Relaxed point defects in AlAgZn6Te2S6 (Cm)

Each is one defect in a periodic cell, named by the atoms that it adds and removes. Nearby atoms may have rearranged, and its site needn't be the most stable one. Unless it was free, the lattice is the bulk crystal's, which may come from another functional.

Ag in place of one S atom (Ag4Al3S17Te6Zn18, charge +3), loosely relaxed in r2SCAN:
48
Lattice="-6.4563 -3.9996 -6.7874 6.5001 -3.9996 -6.8285 -0.0219 -7.9992 6.8079" pbc="T T T"
S -0.699 -8.101 -11.441
Zn -0.497 -6.222 -10.164
Zn 0.143 -9.939 -10.117
S -0.789 -9.768 -8.011
Zn -3.211 -6.04 -8.027
S -0.822 -6.21 -7.929
Zn 3.502 -6.243 -7.498
Ag -0.221 -11.954 -7.065
S 2.341 -8.118 -6.81
Al -0.032 -8.023 -6.806
Te -4.074 -8.034 -6.723
Zn -3.421 -4.597 -4.803
Zn 3.765 -11.216 -4.584
S -0.681 -7.996 -4.582
Zn -3.337 -11.948 -4.518
Zn 3.06 -7.902 -4.471
Zn 3.255 -4.067 -4.48
Te -0.762 -11.976 -4.409
Zn -3.107 -8.097 -4.361
Te 5.609 -7.99 -4.446
Te -0.963 -3.957 -4.37
S 2.4 -5.968 -3.386
S -3.906 -10.031 -3.278
Zn 0.151 -9.863 -3.31
S 2.49 -9.833 -3.31
Zn 0.083 -6.159 -3.284
S -4.023 -6.145 -3.262
S -0.791 -1.731 -1.281
S 5.71 -10.189 -1.209
S -0.699 -9.729 -1.167
S -0.816 -6.205 -1.164
Zn 3.305 -6.019 -1.221
Zn -3.01 -10.046 -1.146
Zn 3.377 -9.885 -1.149
Zn -3.163 -6.093 -1.071
Ag -0.324 -3.937 -0.251
Ag -0.324 -11.968 -0.191
S -4.163 -12.055 -0.095
Te 2.388 -12.043 -0.116
Al 6.459 -11.965 -0.054
S 2.425 -7.973 -0.035
Al 0.102 -7.946 -0.04
Te -4.022 -8.185 0.302
S -0.49 -7.873 2.216
Ag -2.714 -9.916 3.212
S 2.518 -9.999 3.331
Zn 0.238 -9.82 3.413
Zn 0.252 -5.974 3.549

Ag in place of one S atom (Ag4Al3S17Te6Zn18, charge -1), relaxed in r2SCAN:
48
Lattice="-6.4563 -3.9996 -6.7874 6.5001 -3.9996 -6.8285 -0.0219 -7.9992 6.8079" pbc="T T T"
S -0.757 -8.23 -11.518
Zn 0.33 -6.63 -10.181
Zn 0.122 -10.007 -10.107
S -0.746 -6.404 -8.065
S -0.791 -9.911 -7.956
Zn -3.102 -6.002 -8.016
Ag -0.319 -4.188 -6.989
Ag -0.121 -12.077 -6.883
S -4.056 -4.07 -6.853
Al -6.367 -4.048 -6.852
Al 0.014 -8.125 -6.788
S 2.287 -8.074 -6.791
Te 2.423 -4.052 -6.842
Te -4.017 -7.999 -6.688
S -0.684 -8.05 -4.563
Zn 3 -7.843 -4.575
Zn -3.27 -11.993 -4.453
Zn 3.316 -4.019 -4.464
Te 5.587 -8.053 -4.436
Te -1.089 -3.944 -4.394
Zn -3.091 -8.05 -4.291
Zn -3.809 -4.066 -4.251
Te -0.712 -12.186 -4.218
Zn 3.776 -11.556 -4.082
Ag 2.466 -13.643 -3.999
Zn 0.043 -6.044 -3.394
S 2.402 -5.919 -3.378
S 2.547 -2.015 -3.435
S -3.888 -10.042 -3.257
Zn 0.181 -9.945 -3.311
S 2.494 -9.707 -3.301
S -4.042 -6.147 -3.216
Zn 3.794 -12.996 -1.992
S -0.623 -1.799 -1.27
S 5.701 -10.252 -1.191
S -0.831 -6.26 -1.228
Zn 3.305 -6.013 -1.214
Zn -3.053 -10.075 -1.058
Zn 3.263 -9.871 -1.1
S -0.682 -9.804 -1.136
Zn -3.237 -5.957 -1.008
Ag -0.29 -4.049 -0.239
Al 0.09 -7.966 -0.054
S 2.438 -7.918 0.001
Te -3.892 -8.086 0.322
S -0.404 -7.899 2.177
Zn 0.197 -9.921 3.362
Zn 0.241 -6.045 3.543

Ag in place of one S atom (Ag4Al3S17Te6Zn18, charge -3), loosely relaxed in r2SCAN:
48
Lattice="-6.4563 -3.9996 -6.7874 6.5001 -3.9996 -6.8285 -0.0219 -7.9992 6.8079" pbc="T T T"
S -0.879 -8.011 -11.293
Zn 0.069 -9.941 -10.219
Zn 0.208 -6.159 -10.224
S 2.517 -6.012 -10.217
Zn -2.856 -5.604 -8.31
S -0.741 -9.839 -7.966
S -0.529 -6.263 -8.038
Zn 3.191 -5.996 -7.994
Ag -0.07 -12.101 -7.075
Te -3.943 -7.677 -7.004
Al 0.096 -8.048 -6.874
S 2.421 -8.102 -6.847
Te 2.083 -4.03 -6.786
Zn -3.357 -11.93 -4.659
S -0.649 -7.955 -4.673
Zn -3.58 -4.03 -4.694
Zn 3.261 -8.002 -4.555
Zn -3.167 -7.813 -4.565
Zn 3.413 -12.066 -4.476
Zn 3.198 -3.998 -4.49
Te -0.791 -11.997 -4.429
Te 5.768 -8.206 -4.261
Te -0.879 -3.928 -4.209
S -3.849 -9.858 -3.637
S 2.508 -10.023 -3.531
Zn 0.213 -9.826 -3.471
Zn 0.15 -6.094 -3.368
S 2.482 -6.055 -3.414
S -4.042 -5.964 -3.343
Zn -2.744 -10.302 -1.633
S -0.476 -9.698 -1.271
Zn 3.039 -9.995 -1.225
Zn -3.159 -6.073 -1.195
S -0.778 -6.149 -1.187
Zn 3.337 -5.908 -1.232
S 5.316 -10.193 -1.108
S -0.994 -1.774 -1.115
Ag -4.311 -11.825 -0.275
Ag -1.52 -11.98 -0.05
Te -3.879 -8.314 -0.102
S 2.345 -7.874 -0.122
Ag -0.227 -3.929 -0.061
Al 0.01 -7.915 -0.007
Al 6.234 -11.94 0.057
S -0.675 -7.966 2.187
S 2.443 -9.91 3.255
Zn 0.097 -9.739 3.598
Zn 0.819 -6.945 4.473

Ag in place of one S atom (Ag4Al3S17Te6Zn18, charge -2, atomic moments summing to 0.5 μB), loosely relaxed in r2SCAN:
48
Lattice="-6.4563 -3.9996 -6.7874 6.5001 -3.9996 -6.8285 -0.0219 -7.9992 6.8079" pbc="T T T"
S -0.84 -8.022 -11.334
Zn 0.083 -9.932 -10.23
Zn 0.193 -6.173 -10.238
Zn -2.832 -5.753 -8.257
S -0.745 -9.832 -7.988
S -0.51 -6.257 -8.031
Zn 3.171 -6.026 -8.049
Ag -0.092 -12.068 -7.033
Al 0.093 -8.059 -6.871
S 2.422 -8.088 -6.862
Te -3.967 -7.737 -6.942
Te 2.112 -4.043 -6.811
S -0.656 -7.982 -4.66
Zn -3.414 -4.014 -4.674
Zn -3.355 -11.962 -4.618
Zn 3.272 -8.012 -4.564
Zn 3.416 -12.042 -4.475
Zn -3.157 -7.865 -4.516
Zn 3.224 -4.014 -4.508
Te -0.798 -11.999 -4.4
Te 5.785 -8.206 -4.258
Te -0.8 -3.967 -4.267
S 2.488 -14.03 -3.485
S 2.495 -10.017 -3.532
S -3.875 -9.921 -3.531
Zn 0.199 -9.845 -3.44
Zn 0.174 -6.147 -3.361
S 2.504 -6.068 -3.42
S -4.021 -5.945 -3.406
Zn -2.719 -10.134 -1.524
Zn 3 -9.972 -1.235
S -0.449 -9.71 -1.214
S -0.776 -6.155 -1.197
Zn -3.158 -6.016 -1.234
Zn 3.336 -5.922 -1.233
S -1.01 -1.794 -1.169
S 5.29 -10.153 -1.08
Ag -4.337 -11.839 -0.366
Ag -1.599 -11.986 -0.068
Te -3.895 -8.221 -0.095
S 2.356 -7.877 -0.089
Ag -0.264 -3.927 -0.067
Al 6.188 -11.954 -0.013
Al 0.028 -7.895 0.02
S -0.661 -7.955 2.233
S 2.451 -9.926 3.303
Zn 0.104 -9.774 3.571
Zn 0.639 -6.722 4.396

Ag in place of one Te atom (Ag4Al3S18Te5Zn18, charge +1), loosely relaxed in r2SCAN:
48
Lattice="-6.4563 -3.9996 -6.7874 6.5001 -3.9996 -6.8285 -0.0219 -7.9992 6.8079" pbc="T T T"
S -0.54 -7.986 -11.52
Zn 0.193 -9.851 -10.205
Zn 0.158 -6.114 -10.2
S 2.539 -6.016 -10.194
S -0.751 -9.728 -8.052
Zn -2.944 -5.95 -8.017
S -0.55 -6.027 -7.919
Zn 3.056 -5.988 -7.935
Ag -0.268 -12.038 -7.112
Te -3.981 -7.956 -6.792
Al -0.014 -7.964 -6.831
S 2.337 -7.976 -6.813
Ag 3.835 -3.976 -6.426
S -0.709 -8.039 -4.59
Zn -3.342 -3.984 -4.576
Te -0.677 -3.992 -4.58
Zn -3.452 -11.984 -4.482
Zn 3.077 -8.023 -4.501
Te -0.896 -12.015 -4.45
Zn 3.331 -11.993 -4.418
Zn -3.157 -8.011 -4.364
Te 5.628 -7.991 -4.41
Zn 2.222 -3.99 -4.438
S 2.448 -10.027 -3.374
S 2.363 -6.082 -3.382
S -3.935 -5.924 -3.394
S -4.006 -10 -3.322
Zn 0.099 -9.927 -3.348
Zn 0.022 -6.186 -3.301
S 5.576 -10.311 -1.19
Zn -2.981 -10.072 -1.194
S -0.841 -6.253 -1.165
Zn 3.34 -6.017 -1.246
Zn -3.203 -5.93 -1.172
S -0.586 -9.975 -1.082
Zn 2.974 -10.016 -1.126
S -0.92 -1.742 -1.11
Ag -0.237 -3.996 -0.23
S -3.986 -12.005 -0.084
Ag 1.077 -11.977 -0.109
Al -6.299 -11.995 -0.041
Te -4.035 -8.052 0.002
Al -0.031 -8.041 -0.01
S 2.316 -8.001 -0.024
S -0.736 -7.975 2.217
S 2.344 -9.928 3.473
Zn -0.024 -9.821 3.55
Zn 0.083 -6.098 3.504

Ag in place of one Te atom (Ag4Al3S18Te5Zn18, charge -1), relaxed in r2SCAN:
48
Lattice="-6.4563 -3.9996 -6.7874 6.5001 -3.9996 -6.8285 -0.0219 -7.9992 6.8079" pbc="T T T"
S -0.585 -8.104 -11.538
Zn 0.163 -9.926 -10.218
Zn 0.123 -6.204 -10.244
S 2.486 -6.124 -10.231
S -0.807 -9.803 -8.066
Zn -2.987 -5.882 -8.077
S -0.631 -6.15 -7.985
Zn 3.056 -5.765 -7.905
Ag -0.357 -12.119 -7.102
Te -3.99 -7.906 -6.863
Ag 1.043 -4.182 -6.928
S 2.299 -8.068 -6.791
Al -0.017 -8.05 -6.846
Ag 3.361 -4.595 -5.47
Te -0.671 -4.01 -4.661
S -0.707 -8.087 -4.596
Zn -3.28 -3.997 -4.606
Te -0.931 -12.018 -4.422
Zn -3.491 -11.619 -4.382
Zn 3.007 -8.195 -4.397
Te 5.581 -8.068 -4.442
Zn -3.145 -7.931 -4.425
Zn 3.235 -12.06 -4.343
S 2.404 -6.151 -3.485
Zn 0.094 -6.145 -3.394
S -3.971 -5.927 -3.419
Zn 0.132 -9.978 -3.252
S -4.059 -9.763 -3.221
S 2.467 -10.177 -3.15
S -0.916 -6.242 -1.279
Zn 3.252 -5.999 -1.337
S 5.591 -10.416 -1.204
Zn -3.273 -5.926 -1.181
S -0.865 -1.855 -1.212
Zn -3.04 -10.019 -1.107
Zn 3.286 -11.07 -0.994
S -0.669 -9.908 -1.045
Ag -0.254 -4.071 -0.247
S -4.033 -12.003 -0.083
Al 0.105 -0.133 -0.092
Al -0.115 -7.94 -0.001
Te -4.114 -8.017 0.073
S 2.139 -7.668 0.149
Zn 2.663 -10.042 1.117
S -0.827 -7.986 2.214
Zn -0.005 -9.879 3.474
S 2.295 -9.611 3.455
Zn 0.037 -6.16 3.502

Ag in place of one Te atom (Ag4Al3S18Te5Zn18, charge -3), relaxed in r2SCAN:
48
Lattice="-6.4563 -3.9996 -6.7874 6.5001 -3.9996 -6.8285 -0.0219 -7.9992 6.8079" pbc="T T T"
S -0.406 -8.009 -11.485
Zn 0.165 -9.885 -10.246
Zn 0.265 -6.177 -10.176
S 2.603 -6.126 -10.225
S -0.858 -9.838 -8.08
S -0.652 -6.181 -7.972
Zn -2.973 -5.882 -8.05
Zn 3.064 -5.487 -7.849
Ag -0.364 -12.101 -7.042
Al -0.063 -8.089 -6.869
Te -4.001 -7.91 -6.855
Al -6.335 -4.053 -6.863
S 2.204 -8.192 -6.832
Zn 3.252 -4.977 -5.403
Te -0.641 -4.001 -4.671
Zn 2.947 -8.153 -4.57
S -0.754 -8.081 -4.625
Zn -3.261 -3.994 -4.608
Zn -3.494 -11.757 -4.463
Zn 3.234 -12.064 -4.353
Te -0.9 -12.027 -4.354
Zn -3.156 -7.964 -4.428
Te 5.552 -8.013 -4.45
S 2.463 -10.074 -3.374
Zn 0.017 -6.155 -3.37
S -3.961 -5.964 -3.429
Zn 0.151 -9.93 -3.289
S -4.033 -9.829 -3.299
S 2.292 -6.298 -3.337
Zn 3.199 -6.081 -1.25
S 5.634 -10.352 -1.241
Zn -3.042 -10.056 -1.177
S -0.95 -6.195 -1.231
Zn -3.321 -5.985 -1.18
S -0.877 -1.757 -1.184
Zn 3.159 -10.86 -1.129
S -0.697 -9.834 -1.101
Ag -0.276 -3.982 -0.254
Ag 1.084 -12.006 -0.157
S -4.005 -11.984 -0.068
Te -4.113 -8.089 0.042
Al -0.094 -7.922 -0.005
S 2.156 -7.718 0.116
Ag 2.893 -10.427 1.349
S -0.818 -7.963 2.2
Zn -0.008 -9.857 3.514
Zn 0.055 -6.112 3.478
S 2.265 -9.554 3.613

Ag in place of one Te atom (Ag4Al3S18Te5Zn18, charge -2, atomic moments summing to 0.6 μB), relaxed in r2SCAN:
48
Lattice="-6.4563 -3.9996 -6.7874 6.5001 -3.9996 -6.8285 -0.0219 -7.9992 6.8079" pbc="T T T"
S -0.507 -8.07 -11.509
Zn 0.167 -9.92 -10.209
Zn 0.175 -6.177 -10.213
S 2.528 -6.115 -10.219
S -0.83 -9.809 -8.061
Zn -2.994 -5.882 -8.076
S -0.641 -6.137 -7.976
Zn 3.12 -5.665 -7.846
Ag -0.361 -12.11 -7.063
S 2.272 -8.087 -6.852
Al -0.031 -8.044 -6.866
Te -3.984 -7.911 -6.86
Ag 1.178 -4.208 -6.817
Ag 3.472 -4.78 -5.31
Te -0.672 -4.002 -4.675
S -0.729 -8.058 -4.622
Zn -3.279 -3.985 -4.606
Zn 2.956 -8.138 -4.534
Te -0.931 -12.006 -4.386
Zn -3.514 -11.669 -4.427
Te 5.561 -8.036 -4.442
Zn -3.147 -7.947 -4.426
Zn 3.2 -12.029 -4.32
S 2.351 -6.205 -3.396
Zn 0.055 -6.129 -3.375
S -3.973 -5.944 -3.435
S 2.447 -10.055 -3.307
Zn 0.141 -9.926 -3.282
S -4.067 -9.792 -3.252
S -0.941 -6.218 -1.254
Zn 3.219 -6.062 -1.278
S 5.58 -10.389 -1.203
Zn -3.308 -5.953 -1.191
S -0.835 -1.831 -1.209
Zn 3.219 -11.07 -1.128
Zn -3.03 -10.022 -1.142
S -0.681 -9.87 -1.077
Ag -0.242 -4.05 -0.234
S -4.029 -11.993 -0.085
Al 0.105 -0.098 -0.09
Al -0.116 -7.933 -0.004
Te -4.117 -8.045 0.065
S 2.142 -7.709 0.138
Zn 2.67 -10.271 1.146
S -0.838 -7.975 2.212
Zn 0.001 -9.872 3.471
S 2.3 -9.622 3.472
Zn 0.016 -6.134 3.502

Ag in place of one Zn atom (Ag4Al3S18Te6Zn17, charge -1), loosely relaxed in r2SCAN:
48
Lattice="-6.4563 -3.9996 -6.7874 6.5001 -3.9996 -6.8285 -0.0219 -7.9992 6.8079" pbc="T T T"
S -0.45 -8.002 -11.421
Zn 0.194 -9.891 -10.164
Zn 0.196 -6.109 -10.181
S 2.534 -6.02 -10.2
S -0.776 -9.782 -8.025
S -0.769 -6.243 -8.043
Zn 3.32 -5.987 -8.007
Zn -3.135 -5.921 -8.007
Ag -0.284 -12.018 -7.028
S 2.346 -7.992 -6.866
Te -4 -7.996 -6.775
Al -0.001 -8.008 -6.847
Te 2.447 -3.995 -6.76
S -0.685 -8.014 -4.618
Zn -3.448 -11.957 -4.485
Zn 3.044 -8.039 -4.543
Zn -3.388 -3.997 -4.514
Te -0.881 -11.99 -4.384
Zn 3.338 -12.008 -4.372
Zn -3.133 -7.981 -4.376
Te 5.612 -7.999 -4.414
Te -0.832 -3.999 -4.381
Ag 3.443 -4.002 -4.204
S -3.999 -9.96 -3.36
S 2.482 -10.005 -3.392
S -3.965 -5.981 -3.36
Zn 0.146 -9.884 -3.34
S 2.405 -6.187 -3.331
Zn 0.12 -6.144 -3.319
S 5.696 -10.249 -1.237
Zn -3.169 -10.044 -1.178
Zn 3.299 -9.993 -1.195
S -0.804 -9.758 -1.204
S -0.82 -6.231 -1.178
Zn 3.287 -6.087 -1.218
Zn -3.176 -5.921 -1.163
S -0.797 -1.768 -1.172
Ag -0.277 -12.015 -0.239
Ag -0.255 -4.009 -0.213
Al -6.436 -12.001 0.002
S -4.085 -11.982 -0.023
Al -0.013 -8 -0.01
S 2.327 -8.009 -0.016
Te -4.051 -7.992 0.059
S -0.717 -7.989 2.205
Zn 0.103 -9.86 3.503
S 2.388 -9.821 3.488
Zn 0.121 -6.112 3.454

Ag in place of one Al atom (Ag4Al2S18Te6Zn18, charge -2), loosely relaxed in r2SCAN:
48
Lattice="-6.4563 -3.9996 -6.7874 6.5001 -3.9996 -6.8285 -0.0219 -7.9992 6.8079" pbc="T T T"
S -0.725 -7.995 -11.13
S 2.463 -6.035 -10.235
Zn 0.116 -9.859 -10.083
Zn 0.123 -6.148 -10.084
Zn 3.365 -6.056 -8.082
Zn -3.085 -5.903 -7.964
S -0.788 -9.806 -7.92
S -0.733 -6.204 -7.914
Ag -0.271 -12.06 -6.987
S 2.333 -8.004 -6.85
Te -4.032 -7.976 -6.755
Al -0.002 -8.014 -6.803
Te 2.564 -3.997 -6.754
Ag -6.347 -3.991 -6.674
S -0.695 -8.009 -4.587
Zn -3.355 -3.991 -4.579
Zn -3.441 -11.995 -4.472
Zn 3.08 -8.017 -4.537
Te 5.635 -7.933 -4.528
Zn 3.343 -12.024 -4.389
Te -0.805 -4.034 -4.413
Te -0.881 -12.014 -4.347
Zn -3.181 -7.988 -4.342
Zn 3.396 -3.982 -4.314
S -4.018 -9.993 -3.359
S 2.443 -9.991 -3.423
Zn 0.118 -9.889 -3.356
S 2.473 -6.051 -3.364
S -4.013 -5.949 -3.365
S 2.463 -1.973 -3.355
Zn 0.148 -6.127 -3.343
S 5.604 -10.124 -1.341
Zn 3.348 -9.926 -1.254
S -0.876 -1.865 -1.279
Zn -3.131 -10.085 -1.173
S -0.761 -9.776 -1.203
S -0.825 -6.299 -1.23
Zn 3.297 -6.048 -1.172
Zn -3.197 -5.934 -1.181
Ag -0.311 -4.054 -0.37
Ag -0.123 -11.961 -0.206
S -3.828 -11.991 -0.06
Te -4.043 -8.012 0.044
Al -0.013 -8.017 -0.005
S 2.324 -7.992 -0.021
S -0.694 -7.998 2.203
Zn 0.094 -9.925 3.516
Zn 0.063 -6.029 3.453

Zn in place of one S atom (Ag3Al3S17Te6Zn19, charge +2), relaxed in r2SCAN:
48
Lattice="-6.4563 -3.9996 -6.7874 6.5001 -3.9996 -6.8285 -0.0219 -7.9992 6.8079" pbc="T T T"
S -0.792 -8.032 -11.349
Zn 0.173 -6.161 -10.288
S 2.489 -6.011 -10.205
Zn 0.108 -9.902 -10.134
Zn -2.856 -6.12 -8.213
S -0.568 -6.289 -8.063
S -0.784 -9.795 -7.985
Zn 3.197 -6.185 -8.003
Ag -0.3 -12.009 -6.978
Al 0.051 -8.072 -6.804
S 2.382 -8.071 -6.796
Te -4.05 -7.83 -6.787
Al 5.217 -4.016 -6.82
Zn -3.166 -3.966 -6.718
Te 2.527 -3.97 -6.745
S -0.685 -7.995 -4.609
Zn -3.391 -11.973 -4.547
Zn 3.123 -7.99 -4.489
Zn 3.429 -12.001 -4.409
Zn -3.127 -7.979 -4.417
Te 5.659 -8.009 -4.42
Te -0.737 -4 -4.45
Te -0.856 -11.996 -4.342
Zn 3.243 -4.012 -4.22
Zn -3.185 -4.053 -3.888
S 2.512 -10.008 -3.458
S -3.996 -9.992 -3.425
Zn 0.212 -9.865 -3.445
Zn 0.144 -6.169 -3.319
S -4.036 -6.039 -3.271
S 2.464 -6.042 -3.323
Zn -2.877 -9.805 -1.452
Zn 3.253 -9.783 -1.289
S 5.584 -10.189 -1.233
S -0.589 -9.718 -1.249
S -0.843 -6.231 -1.209
S -0.948 -1.849 -1.231
Zn -3.207 -6.055 -1.068
Zn 3.313 -5.956 -1.141
Ag -0.434 -12.006 -0.345
Ag -0.305 -4.034 -0.227
Al 0.043 -7.927 -0.008
S 2.368 -7.931 -0.044
Te -4.077 -8.186 0.077
S -0.661 -7.98 2.209
S 2.426 -9.92 3.412
Zn 0.089 -9.826 3.504
Zn 0.108 -6.109 3.493

Zn in place of one S atom (Ag3Al3S17Te6Zn19, charge -2), loosely relaxed in r2SCAN:
48
Lattice="-6.4563 -3.9996 -6.7874 6.5001 -3.9996 -6.8285 -0.0219 -7.9992 6.8079" pbc="T T T"
S -0.792 -8.002 -11.401
Zn 0.19 -6.174 -10.258
Zn 0.113 -9.841 -10.162
S 2.489 -6.024 -10.112
Zn -2.825 -5.289 -8.184
S -0.587 -6.288 -8.077
S -0.778 -9.835 -7.969
Zn 3.162 -6.083 -7.929
Ag -0.056 -12.053 -7.033
Te -3.877 -7.559 -6.904
S 2.365 -8.14 -6.814
Al 0.035 -8.042 -6.843
Zn -4.247 -3.937 -6.649
Zn -3.446 -11.963 -4.637
S -0.683 -7.982 -4.637
Zn 3.118 -8.019 -4.537
Te 5.67 -7.976 -4.497
Zn -3.449 -4.077 -4.473
Zn 3.345 -12.135 -4.427
Te -0.867 -12.011 -4.428
Zn -3.24 -7.916 -4.446
Zn 3.288 -3.94 -4.395
Te -0.842 -3.983 -4.26
S -4.011 -9.967 -3.52
S 2.48 -10.043 -3.528
Zn 0.168 -9.866 -3.465
S 2.483 -6.027 -3.396
Zn 0.147 -6.118 -3.338
S -4.046 -6.049 -3.208
Zn -2.87 -10.686 -1.489
S 5.459 -10.142 -1.298
Zn 3.153 -9.919 -1.286
S -0.612 -9.717 -1.296
S -0.82 -6.195 -1.167
Zn 3.291 -5.82 -1.203
S -1.017 -1.778 -1.194
Zn -3.209 -6.235 -1.079
Ag -0.104 -3.955 -0.295
Al 6.318 -11.949 -0.161
Ag -0.55 -12.012 -0.132
S 2.338 -7.873 -0.132
Te 2.291 -11.957 0.047
Te -3.889 -8.523 -0.032
Al 0.006 -7.964 -0.033
S -0.675 -8.013 2.204
S 2.465 -9.9 3.36
Zn 0.096 -6.1 3.481
Zn 0.144 -9.88 3.598

Zn in place of one S atom (Ag3Al3S17Te6Zn19, charge -4), loosely relaxed in r2SCAN:
48
Lattice="-6.4563 -3.9996 -6.7874 6.5001 -3.9996 -6.8285 -0.0219 -7.9992 6.8079" pbc="T T T"
Al 0.016 -8.008 -13.542
S -0.806 -8.084 -11.322
Zn 0.205 -10.01 -10.217
Zn 0.178 -6.205 -10.185
Zn -2.93 -5.991 -8.139
Zn 3.234 -5.987 -8.055
S -0.686 -9.875 -7.995
S -0.557 -6.298 -8.006
Ag -0.081 -12.123 -6.98
Al 0.124 -8.08 -6.878
Te -3.941 -8.029 -6.946
S 2.459 -8.016 -6.884
Te 2.061 -4.078 -6.815
Ag -1.92 -4.043 -6.682
S -0.587 -7.978 -4.663
Zn 3.288 -8.034 -4.579
Zn 3.275 -4.057 -4.56
Zn -3.135 -7.83 -4.507
Zn -3.359 -11.923 -4.446
Zn 3.406 -11.912 -4.392
Te -0.793 -12 -4.34
Te 5.794 -8.264 -4.251
Te -0.998 -3.989 -4.18
S 2.48 -13.918 -3.507
S -3.766 -9.803 -3.456
S -3.977 -5.901 -3.493
S 2.501 -9.94 -3.384
Zn 0.236 -6.064 -3.424
S 2.565 -6.098 -3.438
Zn 0.175 -9.824 -3.329
Zn 0.189 -1.917 -3.247
Zn -3.056 -5.842 -1.397
Zn -2.981 -9.975 -1.182
S -0.58 -9.731 -1.15
S -0.681 -6.187 -1.211
Zn 3.394 -6.132 -1.237
Zn 3.113 -10.017 -1.091
S -0.96 -1.788 -1.129
S 5.41 -10.237 -1.03
Zn -4.312 -12.071 -0.939
Ag -0.238 -3.93 -0.073
S 2.371 -7.97 0.012
Al 0.03 -7.946 0.034
Te -3.892 -7.816 -0.014
Zn -4.132 -11.12 1.24
S -0.634 -8.007 2.268
S 2.504 -10.045 3.252
Zn 0.681 -6.862 4.262

Zn in place of one S atom (Ag3Al3S17Te6Zn19, charge +1, atomic moments summing to 0.5 μB), loosely relaxed in r2SCAN:
48
Lattice="-6.4563 -3.9996 -6.7874 6.5001 -3.9996 -6.8285 -0.0219 -7.9992 6.8079" pbc="T T T"
S -0.776 -8.044 -11.335
Zn 0.221 -6.174 -10.281
Zn 0.156 -9.911 -10.101
S 2.526 -5.992 -10.142
Zn -2.793 -5.868 -8.185
S -0.485 -6.288 -8.057
S -0.761 -9.83 -7.955
Zn 3.189 -6.197 -7.954
Ag -0.17 -12.038 -6.957
Al 0.063 -8.074 -6.803
S 2.398 -8.113 -6.779
Te -3.942 -7.739 -6.814
Al 5.169 -4.013 -6.804
Te 2.491 -3.968 -6.724
Zn -3.687 -3.955 -6.602
Zn -3.383 -11.974 -4.558
S -0.66 -7.991 -4.604
Zn 3.148 -8.002 -4.496
Te -0.769 -3.991 -4.48
Zn 3.444 -12.04 -4.401
Zn -3.134 -7.955 -4.4
Te 5.694 -8.005 -4.421
Te -0.836 -12.011 -4.341
Zn 3.265 -3.998 -4.215
Zn -3.324 -4.048 -4.134
S 2.536 -10.023 -3.475
Zn 0.232 -9.867 -3.46
S -3.969 -9.989 -3.438
Zn 0.139 -6.119 -3.344
S 2.474 -6.043 -3.343
S -4.002 -6.042 -3.225
Zn -2.807 -10.072 -1.442
Zn 3.234 -9.798 -1.287
S -0.5 -9.706 -1.259
S 5.577 -10.19 -1.228
S -0.795 -6.188 -1.193
Zn 3.329 -5.914 -1.166
S -0.943 -1.835 -1.217
Zn -3.155 -6.096 -1.06
Ag -1.141 -11.99 -0.404
Ag -0.183 -3.992 -0.216
S 2.403 -7.895 -0.059
Te -3.958 -8.293 0.045
Al 0.073 -7.914 -0.02
S -0.631 -7.979 2.204
S 2.448 -9.919 3.413
Zn 0.098 -9.856 3.499
Zn 0.135 -6.117 3.5

Zn in place of one S atom (Ag3Al3S17Te6Zn19, charge -1, atomic moments summing to 0.5 μB), relaxed in r2SCAN:
48
Lattice="-6.4563 -3.9996 -6.7874 6.5001 -3.9996 -6.8285 -0.0219 -7.9992 6.8079" pbc="T T T"
S -0.831 -8.014 -11.352
Zn 0.181 -6.167 -10.252
Zn 0.075 -9.872 -10.124
S 2.489 -6.006 -10.136
Zn -2.815 -5.32 -8.217
S -0.595 -6.295 -8.083
S -0.784 -9.851 -7.947
Zn 3.218 -6.086 -7.941
Ag -0.065 -12.071 -7.017
Te -3.877 -7.56 -6.889
S 2.364 -8.118 -6.831
Al 0.028 -8.049 -6.838
Te 2.33 -3.975 -6.768
Zn -4.229 -3.945 -6.672
Zn -3.452 -11.975 -4.66
S -0.682 -7.987 -4.629
Zn 3.359 -12.091 -4.465
Zn 3.102 -8.001 -4.541
Te 5.657 -7.994 -4.478
Te -0.874 -12.014 -4.415
Zn -3.227 -7.95 -4.432
Te -0.89 -3.991 -4.351
Zn 3.236 -3.945 -4.377
Zn -3.474 -4.06 -4.321
S -4.005 -9.999 -3.498
S 2.513 -10.035 -3.518
Zn 0.202 -9.876 -3.48
S 2.458 -6.014 -3.393
Zn 0.123 -6.114 -3.347
S -4.074 -6.046 -3.223
Zn -2.834 -10.636 -1.481
S 5.522 -10.198 -1.262
Zn 3.194 -9.938 -1.276
S -0.601 -9.705 -1.321
S -0.819 -6.175 -1.181
Zn 3.292 -5.82 -1.205
S -0.951 -1.78 -1.207
Zn -3.196 -6.176 -1.076
Ag -0.098 -3.96 -0.271
Ag -0.517 -12.001 -0.214
S 2.352 -7.879 -0.153
Te -3.888 -8.479 -0.056
Al 0.019 -7.951 -0.06
Al 6.266 -11.988 -0.019
S -0.678 -7.988 2.172
S 2.424 -9.893 3.361
Zn 0.089 -9.861 3.517
Zn 0.1 -6.109 3.485
